Relaxed point defects in YNb2O5N (P1)

Each is one defect in a periodic cell, named by the atoms that it adds and removes. Nearby atoms may have rearranged, and its site needn't be the most stable one. Unless it was free, the lattice is the bulk crystal's, which may come from another functional.

N in place of one Nb atom (N17Nb31O80Y16, charge -2), loosely relaxed in r2SCAN:
144
Lattice="-0.1206 -11.3003 0.0096 10.4336 -5.6861 0.0119 0.0152 0.0048 14.8895" pbc="T T T"
O 9.35 -15.257 1.213
O 6.767 -10.555 1.227
O 1.525 -10.531 1.222
O 4.156 -9.583 1.204
O 9.402 -9.614 1.226
O 1.592 -4.868 1.209
O 6.832 -4.896 1.224
O 4.205 -3.937 1.199
O 6.13 -13.252 1.314
O 3.566 -12.513 1.297
O 8.823 -12.516 1.283
O 0.952 -7.56 1.29
O 6.189 -7.584 1.312
O 8.887 -6.864 1.319
O 3.643 -6.835 1.287
O 1.007 -1.923 1.291
Nb 9.917 -13.981 2.424
Nb 4.703 -8.314 2.431
Nb 9.971 -8.342 2.442
Nb 4.775 -2.678 2.429
Nb 2.157 -11.769 2.521
Nb 7.411 -11.797 2.516
Nb 2.229 -6.104 2.511
Nb 7.458 -6.145 2.52
N 8.273 -13.561 3.531
N 3.062 -7.889 3.516
N 8.328 -7.919 3.546
O 0.478 -6.47 3.537
O 0.536 -0.827 3.543
O 5.663 -12.151 3.553
O 5.71 -6.496 3.564
N 3.142 -2.235 3.555
N 3.076 -10.704 3.791
N 8.306 -10.738 3.807
O 0.446 -9.291 3.774
O 5.683 -9.314 3.796
N 3.115 -5.051 3.818
N 8.35 -5.089 3.808
O 5.754 -3.666 3.791
O 0.508 -3.631 3.814
Nb 7.38 -14.605 4.856
Nb 9.927 -11.192 4.931
Nb 4.703 -11.138 4.917
Nb 7.404 -8.958 4.857
Nb 2.167 -8.937 4.852
Nb 4.759 -5.483 4.942
Nb 9.986 -5.52 4.927
Nb 2.248 -3.279 4.876
O 8.821 -15.32 6.024
O 0.955 -10.427 5.967
O 6.161 -10.407 6.033
O 0.962 -4.751 6.042
O 6.239 -4.755 6.042
O 6.733 -13.369 6.131
O 4.118 -12.39 6.145
O 3.583 -9.686 6.074
O 8.811 -9.732 6.07
O 1.548 -7.689 6.106
O 6.817 -7.708 6.128
O 4.187 -6.759 6.138
O 3.655 -4.027 6.085
O 9.347 -12.434 6.152
O 9.451 -6.775 6.167
O 1.615 -2.051 6.187
Y 10.312 -8.702 7.321
Y 7.6 -11.576 7.445
Y 2.446 -11.421 7.381
Y 2.443 -5.942 7.442
Y 5.161 -2.908 7.419
Y 10.273 -14.258 7.469
Y 5.106 -8.55 7.458
Y 7.703 -5.889 7.463
N 1.419 -9.687 8.585
O 8.716 -7.728 8.612
O 9.047 -15.93 8.65
O 8.541 -13.307 8.7
N 5.883 -12.467 8.704
O 3.946 -10.361 8.725
O 3.449 -7.632 8.657
N 0.754 -6.803 8.726
O 3.317 -1.994 8.654
O 9.128 -10.417 8.771
N 6.578 -9.76 8.778
N 6.104 -6.875 8.777
O 3.921 -4.755 8.782
N 6.537 -4.113 8.804
N 1.306 -4.031 8.804
N 0.631 -1.163 8.824
N 0.558 -0.334 9.566
Nb 7.978 -14.768 9.722
Nb 2.631 -9.015 9.731
Nb 5.432 -11.143 9.823
Nb 7.951 -8.962 9.78
Nb 0.223 -5.488 9.818
Nb 5.497 -5.535 9.811
Nb 2.765 -3.363 9.792
O 4.589 -9.265 11.029
O 7.168 -10.844 11.063
O 2.307 -10.672 11.065
O 9.67 -9.343 11.083
O 1.94 -5.163 11.066
O 7.142 -5.193 11.09
O 4.472 -3.67 11.092
O 9.505 -14.972 11.18
O 7.084 -13.648 11.348
O 1.839 -7.955 11.307
O 1.939 -2.304 11.295
O 4.583 -12.177 11.415
O 9.756 -12.178 11.406
O 7.17 -8.001 11.356
O 4.544 -6.502 11.41
O 9.716 -6.637 11.506
Nb 5.395 -13.992 12.323
Nb 0.15 -8.357 12.318
Nb 0.181 -2.618 12.337
Nb 8.036 -11.869 12.4
Nb 2.815 -11.822 12.383
Nb 5.419 -8.33 12.376
Nb 2.832 -6.189 12.4
Nb 8.117 -6.196 12.397
O 1.386 -6.911 13.549
O 1.431 -1.245 13.514
O 3.958 -13.275 13.56
O 9.185 -13.29 13.572
O 6.59 -12.587 13.575
O 8.575 -10.591 13.642
O 0.742 -9.616 13.586
O 5.972 -9.632 13.611
O 3.958 -7.639 13.555
O 6.624 -6.944 13.566
O 3.392 -4.915 13.631
O 6.041 -3.964 13.603
O 0.772 -3.921 13.59
O 3.35 -10.587 13.687
O 9.224 -7.678 13.66
O 8.651 -4.938 13.675
Y 2.483 -3.071 14.828
Y 7.622 -14.411 14.862
Y 5.102 -11.434 14.865
Y 10.357 -11.417 14.854
Y 2.416 -8.756 14.85
Y 7.661 -8.764 14.88
Y 5.178 -5.753 14.856
Y 10.41 -5.792 14.86

N in place of one Nb atom (N17Nb31O80Y16, charge -4), loosely relaxed in r2SCAN:
144
Lattice="-0.1206 -11.3003 0.0096 10.4336 -5.6861 0.0119 0.0152 0.0048 14.8895" pbc="T T T"
Y 7.641 -14.417 0.047
Y 5.17 -11.408 0.032
Y 2.472 -8.78 0.057
Y 7.713 -8.749 0.072
Y -0.056 -5.713 0.057
Y 5.2 -5.701 0.088
Y 2.558 -3.088 0.14
Y 0.029 -0.103 0.067
O 9.409 -15.285 1.216
O 6.174 -13.203 1.156
O 3.6 -12.513 1.213
O 6.857 -10.557 1.226
O 4.214 -9.628 1.219
O 9.472 -9.599 1.202
O 8.866 -6.893 1.237
O 1.661 -4.89 1.249
O 6.939 -4.91 1.213
O 4.372 -3.861 1.248
O 8.863 -12.579 1.269
O 1.603 -10.537 1.265
O 0.989 -7.564 1.274
O 6.197 -7.553 1.261
O 3.641 -6.873 1.262
O 0.993 -1.878 1.278
Nb 10.002 -14.026 2.458
Nb 4.665 -13.74 2.529
Nb 7.439 -11.856 2.545
Nb 4.774 -8.344 2.471
Nb 9.935 -8.329 2.541
Nb 2.153 -11.897 2.582
Nb 2.271 -6.18 2.55
Nb 7.501 -6.198 2.553
N 2.906 -2.475 3.306
N 8.393 -13.591 3.538
O 5.924 -12.491 3.501
N 3.116 -7.951 3.522
N 8.277 -7.952 3.468
O 0.499 -6.504 3.525
O 5.701 -6.497 3.513
O 0.379 -0.87 3.506
O 5.827 -9.284 3.672
N 8.358 -10.758 3.849
O 0.458 -9.315 3.845
N 8.34 -5.075 3.844
O 5.692 -3.746 3.818
N 3.095 -5.126 3.88
O 0.452 -3.704 3.857
N 2.653 -10.816 4.147
N 3.818 -11.493 4.375
Nb 7.308 -14.566 4.78
Nb 9.893 -16.746 4.943
Nb 9.97 -11.158 4.925
Nb 4.775 -5.475 4.898
Nb 2.253 -3.301 4.89
Nb 7.363 -9.101 4.967
Nb 2.256 -8.924 4.977
O 3.751 -12.24 5.506
O 6.847 -7.613 6.042
O 8.693 -15.311 6.085
O 6.748 -13.34 6.119
O 6.281 -10.224 6.123
O 8.929 -9.67 6.091
O 1.444 -7.574 6.094
O 4.187 -6.75 6.135
O 1.028 -4.706 6.065
O 6.214 -4.725 6.071
O 3.688 -4.006 6.089
O 1.518 -1.987 6.054
O 9.338 -12.366 6.197
O 0.795 -10.271 6.176
O 9.44 -6.712 6.163
O 3.42 -9.549 6.311
Y 2.427 -11.484 7.239
Y 5.165 -8.554 7.296
Y 5.26 -2.936 7.341
Y 10.266 -14.177 7.361
Y 7.576 -11.524 7.364
Y 10.391 -8.532 7.372
Y 2.436 -5.915 7.388
Y 7.693 -5.879 7.367
O 3.471 -2.079 8.456
O 3.42 -7.719 8.64
O 8.649 -7.736 8.639
O 8.554 -13.381 8.677
N 5.911 -12.447 8.671
N 0.779 -6.795 8.727
N 6.022 -6.812 8.683
N 0.912 -1.135 8.682
O 9.039 -16.138 8.839
O 9.08 -10.483 8.845
N 6.48 -9.696 8.844
N 1.224 -9.645 8.845
O 3.913 -4.785 8.805
N 1.328 -4.05 8.799
N 6.571 -4.077 8.805
O 3.792 -10.506 8.874
Nb 2.781 -3.286 9.699
Nb 7.908 -14.694 9.798
Nb 0.228 -11.154 9.799
Nb 5.424 -11.158 9.812
Nb 2.707 -8.995 9.774
Nb 7.956 -9.022 9.783
Nb 0.26 -5.488 9.821
Nb 5.497 -5.528 9.803
O 9.631 -14.989 11.131
O 7.148 -10.863 11.078
O 1.897 -10.83 11.094
O 4.459 -9.308 11.114
O 9.701 -9.336 11.118
O 1.957 -5.177 11.09
O 7.201 -5.22 11.075
O 4.489 -3.636 11.057
O 7.087 -13.673 11.316
O 1.911 -7.989 11.346
O 7.155 -8.014 11.334
O 1.972 -2.333 11.287
O 4.498 -12.176 11.371
O 9.761 -12.196 11.388
O 4.561 -6.507 11.387
O 9.82 -6.546 11.368
Nb 5.36 -13.997 12.357
Nb 2.814 -11.832 12.427
Nb 8.069 -11.841 12.417
Nb 0.193 -8.327 12.374
Nb 5.429 -8.329 12.384
Nb 2.869 -6.16 12.436
Nb 8.132 -6.203 12.421
Nb 0.266 -2.679 12.367
O 3.9 -13.322 13.518
O 9.156 -13.323 13.538
O 6.548 -12.534 13.466
O 3.958 -7.658 13.534
O 9.222 -7.685 13.523
O 1.363 -6.86 13.525
O 6.619 -6.877 13.52
O 1.432 -1.217 13.501
O 3.398 -10.571 13.64
O 8.641 -10.587 13.644
O 0.78 -9.578 13.627
O 6.029 -9.587 13.62
O 8.714 -4.945 13.635
O 6.085 -3.955 13.578
O 0.858 -3.915 13.623
O 3.45 -4.911 13.669

N in place of one Nb atom (N17Nb31O80Y16, charge +3, atomic moments summing to 0.7 μB), loosely relaxed in r2SCAN:
144
Lattice="-0.1206 -11.3003 0.0096 10.4336 -5.6861 0.0119 0.0152 0.0048 14.8895" pbc="T T T"
Y 7.585 -14.394 0.028
O 4.248 -9.594 1.084
O 6.325 -7.566 1.134
O 9.378 -15.197 1.233
O 3.562 -12.591 1.192
O 1.574 -10.564 1.237
O 9.394 -9.577 1.191
O 6.843 -4.902 1.193
O 1.568 -4.791 1.161
O 4.191 -3.992 1.189
O 1.023 -1.951 1.232
O 6.768 -10.524 1.253
O 8.977 -6.797 1.335
O 8.84 -12.452 1.355
O 0.99 -7.537 1.37
O 6.113 -13.196 1.453
O 3.595 -7.022 1.618
Nb 5.037 -8.374 2.244
Nb 2.019 -12.088 2.284
Nb 2.112 -5.991 2.443
Nb 4.764 -2.753 2.443
Nb 9.923 -13.97 2.509
Nb 9.826 -8.353 2.539
Nb 7.51 -6.137 2.514
Nb 7.442 -11.743 2.559
N 2.965 -10.352 3.407
O 5.675 -6.524 3.444
N 3.24 -9.215 3.509
N 8.253 -7.894 3.499
N 3.141 -2.173 3.51
O 0.527 -0.865 3.536
N 8.278 -13.526 3.571
O 0.572 -6.508 3.636
O 5.847 -9.252 3.655
O 5.602 -12.248 3.827
N 8.378 -10.696 3.812
N 3.163 -5.106 3.764
N 8.348 -5.038 3.808
O 0.557 -3.665 3.77
O 5.771 -3.72 3.776
O 0.438 -9.307 3.869
N 4.84 -11.621 4.737
Nb 7.364 -14.584 4.884
Nb 4.788 -5.538 4.9
Nb 9.932 -5.509 4.864
Nb 2.272 -3.319 4.863
Nb 9.961 -11.137 4.996
Nb 7.363 -9.048 5.023
Nb 1.977 -9.013 5.301
O 4.387 -12.368 5.606
O 4.064 -6.87 5.971
O 6.225 -4.766 6.033
O 1.054 -4.706 6.027
O 3.693 -4.062 6.043
O 8.792 -15.332 6.069
O 0.891 -10.41 6.101
O 6.311 -10.23 6.11
O 8.967 -9.616 6.057
O 6.79 -7.589 6.06
O 9.453 -6.745 6.131
O 1.747 -2.009 6.095
O 6.795 -13.371 6.192
O 9.343 -12.356 6.222
O 1.402 -7.576 6.24
O 3.393 -9.699 6.251
Y 5.136 -8.585 7.345
Y 7.695 -5.904 7.422
Y 5.243 -2.98 7.39
Y -0.011 -2.842 7.397
Y 2.446 -11.53 7.459
Y 7.564 -11.523 7.456
Y 2.448 -5.868 7.468
Y 10.146 -14.184 7.576
O 3.473 -2.076 8.491
O 3.407 -7.687 8.604
O 8.658 -7.694 8.619
N 5.861 -12.455 8.695
N 6.007 -6.85 8.699
N 0.894 -1.161 8.73
O 9.072 -16.032 8.805
O 8.496 -13.319 8.769
O 9.105 -10.414 8.811
N 1.274 -9.71 8.773
N 6.503 -9.722 8.826
N 0.78 -6.823 8.799
O 3.937 -4.748 8.792
N 1.348 -4.083 8.788
N 6.587 -4.122 8.793
O 3.83 -10.402 8.859
Nb 2.764 -3.285 9.727
Nb 7.849 -14.686 9.847
Nb 0.205 -11.134 9.803
Nb 5.414 -11.143 9.829
Nb 7.941 -8.967 9.769
Nb 2.678 -8.93 9.768
Nb 0.221 -5.473 9.831
Nb 5.479 -5.549 9.803
O 9.591 -14.98 11.138
O 7.121 -10.858 11.083
O 1.848 -10.787 11.084
O 4.378 -9.281 11.119
O 9.644 -9.303 11.097
O 7.157 -5.176 11.075
O 1.915 -5.147 11.095
O 4.454 -3.642 11.076
O 7.122 -7.995 11.332
O 1.957 -2.31 11.294
O 7.055 -13.643 11.362
O 4.486 -12.159 11.388
O 9.736 -12.179 11.426
O 1.882 -7.964 11.358
O 4.516 -6.518 11.38
O 9.783 -6.515 11.359
Nb 0.231 -2.637 12.302
Nb 5.326 -13.998 12.353
Nb 8.016 -11.863 12.396
Nb 2.795 -11.781 12.39
Nb 0.152 -8.312 12.373
Nb 5.397 -8.326 12.363
Nb 2.825 -6.169 12.389
Nb 8.095 -6.162 12.401
O 3.925 -13.253 13.533
O 9.257 -7.581 13.548
O 6.629 -6.888 13.502
O 0.769 -3.924 13.549
O 1.455 -1.233 13.511
O 9.178 -13.28 13.602
O 6.582 -12.599 13.586
O 8.591 -10.579 13.617
O 3.352 -10.533 13.63
O 0.746 -9.574 13.623
O 5.996 -9.615 13.573
O 4.013 -7.576 13.626
O 1.389 -6.897 13.571
O 3.406 -4.9 13.627
O 8.641 -4.88 13.628
O 6.019 -3.96 13.607
Y 2.517 -3.091 14.743
Y 10.311 -11.407 14.834
Y 7.766 -8.787 14.765
Y 5.174 -5.73 14.841
Y 10.397 -5.732 14.819
Y 5.127 -11.409 14.854
Y 2.445 -8.729 14.882

N in place of one Nb atom (N17Nb31O80Y16, charge +1, atomic moments summing to 0.7 μB), loosely relaxed in r2SCAN:
144
Lattice="-0.1206 -11.3003 0.0096 10.4336 -5.6861 0.0119 0.0152 0.0048 14.8895" pbc="T T T"
Y 7.586 -14.404 0.048
O 4.26 -9.601 1.056
O 9.369 -15.199 1.236
O 1.549 -10.518 1.154
O 6.794 -10.538 1.217
O 9.429 -9.563 1.19
O 6.255 -7.558 1.175
O 6.837 -4.902 1.217
O 1.565 -4.778 1.191
O 4.179 -3.965 1.206
O 3.575 -12.533 1.254
O 8.824 -12.447 1.349
O 0.969 -7.525 1.336
O 8.902 -6.829 1.27
O 1.023 -1.833 1.284
O 6.117 -13.192 1.426
O 3.603 -6.973 1.523
Nb 4.958 -8.439 2.311
Nb 2.128 -6.027 2.422
Nb 4.748 -2.705 2.445
Nb 9.911 -13.96 2.513
Nb 2.12 -11.813 2.464
Nb 9.934 -8.311 2.489
Nb 7.486 -6.181 2.521
Nb 7.425 -11.734 2.568
N 2.914 -10.256 3.392
N 8.233 -13.538 3.547
N 3.18 -9.01 3.485
N 8.347 -7.879 3.509
O 5.665 -6.561 3.48
N 3.126 -2.195 3.518
O 5.958 -9.311 3.598
O 0.536 -6.503 3.588
O 0.545 -0.817 3.555
O 5.584 -12.242 3.788
N 8.392 -10.722 3.819
N 3.134 -5.162 3.792
N 8.306 -5.057 3.815
O 0.565 -3.661 3.772
O 5.734 -3.721 3.789
O 0.337 -9.279 3.893
N 4.862 -11.591 4.744
Nb 2.28 -3.321 4.849
Nb 7.34 -14.603 4.86
Nb 4.779 -5.545 4.905
Nb 9.922 -5.501 4.873
Nb 9.985 -11.153 4.989
Nb 7.418 -9.025 4.99
Nb 2.083 -9.046 5.216
O 4.384 -12.362 5.584
O 8.998 -9.617 6.041
O 6.806 -7.583 6.042
O 4.091 -6.875 6.005
O 6.214 -4.77 6.048
O 1.056 -4.722 6.036
O 3.695 -4.068 6.045
O 8.764 -15.34 6.079
O 0.904 -10.43 6.061
O 6.359 -10.209 6.11
O 1.745 -2.029 6.11
O 6.778 -13.378 6.177
O 9.338 -12.369 6.206
O 1.422 -7.6 6.166
O 9.46 -6.74 6.157
O 3.41 -9.717 6.315
Y 5.163 -8.593 7.318
Y 2.427 -11.528 7.434
Y 7.566 -11.537 7.435
Y 2.444 -5.907 7.443
Y 7.696 -5.906 7.416
Y 5.244 -2.991 7.386
Y -0.002 -2.845 7.388
Y 10.195 -14.203 7.498
O 3.473 -2.092 8.491
O 3.418 -7.72 8.605
O 8.653 -7.718 8.621
O 8.525 -13.35 8.726
N 5.881 -12.473 8.696
N 6.01 -6.853 8.695
N 0.888 -1.168 8.733
O 9.066 -16.058 8.807
O 9.095 -10.442 8.815
N 1.269 -9.715 8.776
N 6.492 -9.732 8.834
N 0.778 -6.83 8.771
O 3.931 -4.773 8.796
N 1.345 -4.092 8.786
N 6.585 -4.123 8.798
O 3.809 -10.464 8.9
Nb 2.764 -3.303 9.725
Nb 7.862 -14.68 9.831
Nb 5.42 -11.164 9.832
Nb 0.201 -11.14 9.805
Nb 2.685 -8.955 9.772
Nb 7.939 -8.988 9.774
Nb 5.486 -5.556 9.807
Nb 0.228 -5.49 9.821
O 9.589 -14.979 11.127
O 7.121 -10.866 11.09
O 1.851 -10.798 11.085
O 4.392 -9.285 11.12
O 9.655 -9.315 11.094
O 1.913 -5.156 11.095
O 7.169 -5.194 11.074
O 4.457 -3.651 11.082
O 1.879 -7.971 11.344
O 7.122 -8.003 11.327
O 1.958 -2.321 11.288
O 7.05 -13.659 11.355
O 4.488 -12.175 11.394
O 9.724 -12.18 11.412
O 4.519 -6.509 11.383
O 9.793 -6.518 11.368
Nb 0.232 -2.649 12.312
Nb 5.325 -14.009 12.369
Nb 8.019 -11.86 12.415
Nb 2.793 -11.795 12.391
Nb 0.155 -8.308 12.362
Nb 5.4 -8.324 12.369
Nb 8.102 -6.168 12.418
Nb 2.836 -6.149 12.414
O 9.233 -7.616 13.528
O 6.618 -6.882 13.51
O 1.444 -1.232 13.504
O 3.917 -13.261 13.552
O 9.171 -13.28 13.596
O 6.574 -12.603 13.576
O 8.587 -10.571 13.627
O 3.355 -10.538 13.613
O 0.738 -9.575 13.596
O 5.998 -9.606 13.58
O 3.995 -7.58 13.606
O 1.373 -6.884 13.555
O 8.646 -4.889 13.637
O 6.017 -3.966 13.62
O 0.78 -3.909 13.578
O 3.392 -4.887 13.652
Y 7.742 -8.757 14.827
Y 2.482 -3.007 14.845
Y 5.12 -11.426 14.867
Y 10.308 -11.402 14.855
Y 2.431 -8.734 14.887
Y 5.158 -5.746 14.894
Y 10.422 -5.745 14.873

N in place of one Nb atom (N17Nb31O80Y16, charge -1, atomic moments summing to 0.7 μB), loosely relaxed in r2SCAN:
144
Lattice="-0.1206 -11.3003 0.0096 10.4336 -5.6861 0.0119 0.0152 0.0048 14.8895" pbc="T T T"
O 9.355 -15.26 1.213
O 6.77 -10.555 1.221
O 1.53 -10.528 1.223
O 4.158 -9.584 1.203
O 9.406 -9.615 1.229
O 1.595 -4.865 1.217
O 6.837 -4.893 1.225
O 4.208 -3.939 1.204
O 6.129 -13.249 1.31
O 3.564 -12.514 1.296
O 8.827 -12.523 1.278
O 0.954 -7.559 1.291
O 6.187 -7.582 1.309
O 8.884 -6.87 1.315
O 3.641 -6.839 1.287
O 1.007 -1.917 1.296
Nb 9.922 -13.987 2.425
Nb 4.704 -8.313 2.429
Nb 9.975 -8.34 2.443
Nb 4.777 -2.678 2.429
Nb 2.156 -11.769 2.522
Nb 7.418 -11.799 2.504
Nb 2.23 -6.105 2.515
Nb 7.459 -6.144 2.522
N 8.277 -13.561 3.526
O 5.67 -12.156 3.546
N 3.067 -7.891 3.526
N 8.333 -7.915 3.546
O 0.48 -6.473 3.539
O 5.713 -6.501 3.567
N 3.144 -2.236 3.556
O 0.541 -0.826 3.553
N 3.076 -10.704 3.798
N 8.302 -10.735 3.803
O 0.448 -9.296 3.786
O 5.681 -9.321 3.795
N 3.113 -5.054 3.826
N 8.357 -5.09 3.808
O 5.751 -3.673 3.789
O 0.508 -3.634 3.817
Nb 7.374 -14.606 4.844
Nb 7.407 -8.957 4.845
Nb 9.923 -11.186 4.919
Nb 4.711 -11.141 4.897
Nb 2.166 -8.941 4.852
Nb 4.754 -5.495 4.946
Nb 9.988 -5.52 4.937
Nb 2.247 -3.279 4.875
O 8.806 -15.325 6.022
O 0.944 -10.421 6.004
O 6.146 -10.396 6.039
O 6.226 -4.751 6.047
O 0.952 -4.746 6.045
O 6.739 -13.365 6.12
O 4.135 -12.405 6.128
O 9.345 -12.431 6.141
O 3.568 -9.709 6.091
O 8.802 -9.736 6.068
O 1.548 -7.699 6.121
O 6.822 -7.707 6.125
O 4.177 -6.767 6.147
O 3.642 -4.038 6.095
O 9.441 -6.772 6.179
O 1.615 -2.049 6.192
Y 2.486 -11.462 7.342
Y 10.293 -8.695 7.318
Y 10.229 -14.226 7.437
Y 7.601 -11.57 7.432
Y 5.124 -8.581 7.42
Y 2.425 -5.913 7.415
Y 5.173 -2.914 7.402
Y 7.681 -5.889 7.467
O 9.063 -15.905 8.634
N 1.428 -9.65 8.63
O 3.376 -7.742 8.642
O 8.69 -7.717 8.629
O 3.324 -2.002 8.641
O 8.544 -13.291 8.7
N 5.902 -12.482 8.699
N 6.008 -6.861 8.74
N 0.747 -6.783 8.702
O 3.941 -10.403 8.755
O 9.125 -10.413 8.768
N 6.569 -9.757 8.786
O 3.894 -4.78 8.799
N 6.541 -4.103 8.808
N 1.289 -4.006 8.811
N 0.618 -1.121 8.806
N 0.43 -11.588 9.551
Nb 7.983 -14.755 9.718
Nb 5.448 -11.17 9.822
Nb 7.955 -8.982 9.787
Nb 0.224 -5.484 9.815
Nb 5.496 -5.513 9.813
Nb 2.76 -3.359 9.788
Nb 2.743 -9.018 9.874
O 2.263 -10.694 11.048
O 4.57 -9.266 11.041
O 7.171 -10.843 11.066
O 9.669 -9.354 11.092
O 1.939 -5.165 11.066
O 7.16 -5.2 11.081
O 4.481 -3.672 11.088
O 9.521 -14.964 11.169
O 7.089 -13.647 11.344
O 1.872 -7.96 11.32
O 7.163 -7.999 11.347
O 1.936 -2.302 11.294
O 4.567 -12.18 11.407
O 9.762 -12.181 11.405
O 4.532 -6.504 11.399
O 9.738 -6.633 11.5
Nb 5.4 -13.991 12.321
Nb 0.142 -8.353 12.332
Nb 0.183 -2.626 12.337
Nb 8.042 -11.867 12.403
Nb 2.812 -11.834 12.395
Nb 5.436 -8.313 12.392
Nb 2.84 -6.164 12.412
Nb 8.133 -6.196 12.386
O 1.39 -6.907 13.543
O 1.439 -1.247 13.522
O 3.953 -13.27 13.554
O 9.185 -13.296 13.571
O 6.589 -12.583 13.569
O 8.581 -10.592 13.645
O 0.749 -9.615 13.581
O 5.975 -9.626 13.606
O 3.968 -7.629 13.556
O 6.624 -6.94 13.555
O 3.405 -4.9 13.639
O 6.042 -3.961 13.599
O 0.782 -3.922 13.593
O 3.353 -10.581 13.67
O 9.225 -7.681 13.651
O 8.657 -4.938 13.668
Y 2.486 -3.068 14.839
Y 7.621 -14.415 14.866
Y 5.103 -11.435 14.868
Y 10.365 -11.412 14.86
Y 7.671 -8.76 14.887
Y 2.422 -8.748 14.857
Y 5.184 -5.75 14.864
Y 10.409 -5.792 14.865

N in place of one Nb atom (N17Nb31O80Y16, charge -3, atomic moments summing to 0.8 μB), loosely relaxed in r2SCAN:
144
Lattice="-0.1206 -11.3003 0.0096 10.4336 -5.6861 0.0119 0.0152 0.0048 14.8895" pbc="T T T"
Y 7.648 -14.434 0.027
Y 5.16 -11.417 0.032
Y 2.48 -8.759 0.038
Y 5.2 -5.751 0.048
Y 0.019 -0.11 0.042
Y 10.366 -11.414 0.067
Y 7.706 -8.766 0.061
Y 2.537 -3.1 0.091
O 6.15 -13.249 1.138
O 9.409 -15.295 1.216
O 6.851 -10.579 1.22
O 4.204 -9.627 1.221
O 9.467 -9.599 1.207
O 1.657 -4.893 1.237
O 6.925 -4.925 1.203
O 4.355 -3.926 1.21
O 8.842 -12.591 1.274
O 3.624 -12.511 1.265
O 1.608 -10.548 1.264
O 0.983 -7.571 1.275
O 6.202 -7.569 1.266
O 3.638 -6.883 1.261
O 8.888 -6.886 1.254
O 1.024 -1.88 1.304
Nb 9.985 -14.018 2.449
Nb 4.719 -13.874 2.478
Nb 2.149 -11.887 2.542
Nb 4.767 -8.348 2.475
Nb 9.918 -8.329 2.537
Nb 2.266 -6.178 2.541
Nb 7.417 -11.857 2.565
Nb 7.494 -6.198 2.551
N 3.017 -2.443 3.353
O 5.884 -12.492 3.474
N 3.108 -7.946 3.528
N 8.283 -7.944 3.477
O 0.495 -6.496 3.522
O 5.701 -6.509 3.52
O 0.435 -0.87 3.537
N 8.386 -13.578 3.558
O 5.823 -9.299 3.672
N 8.352 -10.751 3.848
O 0.447 -9.311 3.833
N 8.338 -5.074 3.841
O 5.726 -3.776 3.791
O 0.479 -3.699 3.834
N 3.115 -5.13 3.863
N 2.682 -10.761 4.13
N 3.732 -11.527 4.375
Nb 7.319 -14.554 4.808
Nb 9.882 -16.739 4.925
Nb 9.956 -11.172 4.932
Nb 4.78 -5.496 4.914
Nb 2.246 -3.333 4.856
Nb 7.355 -9.102 4.972
Nb 2.22 -8.88 4.988
O 3.813 -12.062 5.575
O 6.838 -7.606 6.038
O 1.626 -1.987 6.042
O 8.689 -15.302 6.088
O 6.708 -13.332 6.119
O 6.276 -10.215 6.128
O 8.931 -9.664 6.082
O 1.412 -7.534 6.094
O 1.015 -4.704 6.057
O 6.209 -4.723 6.07
O 3.682 -4.005 6.073
O 9.311 -12.375 6.194
O 0.791 -10.254 6.157
O 4.172 -6.747 6.15
O 9.464 -6.71 6.155
O 3.394 -9.496 6.312
Y 2.404 -11.427 7.296
Y 5.16 -8.551 7.31
Y -0.015 -2.836 7.337
Y 10.26 -14.176 7.381
Y 7.563 -11.525 7.377
Y 2.426 -5.899 7.403
Y 7.698 -5.886 7.37
Y 5.241 -2.946 7.366
O 3.461 -2.062 8.474
O 8.659 -7.739 8.617
O 8.546 -13.375 8.679
N 5.904 -12.452 8.685
O 3.418 -7.698 8.656
N 0.776 -6.801 8.739
N 6.028 -6.815 8.687
N 0.896 -1.133 8.685
O 9.048 -16.122 8.831
O 9.08 -10.482 8.838
N 1.245 -9.663 8.832
N 6.485 -9.702 8.844
O 3.921 -4.767 8.798
N 1.329 -4.052 8.795
N 6.576 -4.083 8.805
O 3.808 -10.476 8.873
Nb 2.777 -3.281 9.705
Nb 7.905 -14.689 9.801
Nb 5.427 -11.157 9.823
Nb 0.223 -11.147 9.804
Nb 2.711 -8.98 9.78
Nb 7.963 -9.015 9.769
Nb 0.252 -5.486 9.822
Nb 5.496 -5.529 9.803
O 9.632 -14.991 11.13
O 7.147 -10.863 11.08
O 1.887 -10.829 11.102
O 4.447 -9.308 11.117
O 9.694 -9.337 11.116
O 1.952 -5.176 11.088
O 7.2 -5.222 11.074
O 4.485 -3.631 11.059
O 7.086 -13.674 11.32
O 7.159 -8.015 11.327
O 1.968 -2.331 11.293
O 4.491 -12.171 11.38
O 9.763 -12.197 11.393
O 1.913 -7.99 11.352
O 9.821 -6.551 11.37
O 4.562 -6.51 11.384
Nb 5.36 -14.001 12.363
Nb 2.813 -11.829 12.427
Nb 8.067 -11.842 12.417
Nb 0.191 -8.33 12.377
Nb 5.438 -8.335 12.375
Nb 2.866 -6.163 12.424
Nb 8.134 -6.206 12.412
Nb 0.261 -2.684 12.363
O 3.913 -13.313 13.537
O 9.164 -13.32 13.543
O 6.555 -12.544 13.473
O 9.236 -7.677 13.536
O 3.986 -7.641 13.545
O 1.377 -6.874 13.535
O 6.639 -6.9 13.521
O 1.447 -1.242 13.521
O 3.388 -10.568 13.646
O 8.638 -10.587 13.646
O 0.777 -9.583 13.631
O 6.024 -9.598 13.612
O 8.716 -4.948 13.63
O 6.084 -3.973 13.568
O 0.848 -3.93 13.617
O 3.445 -4.909 13.652
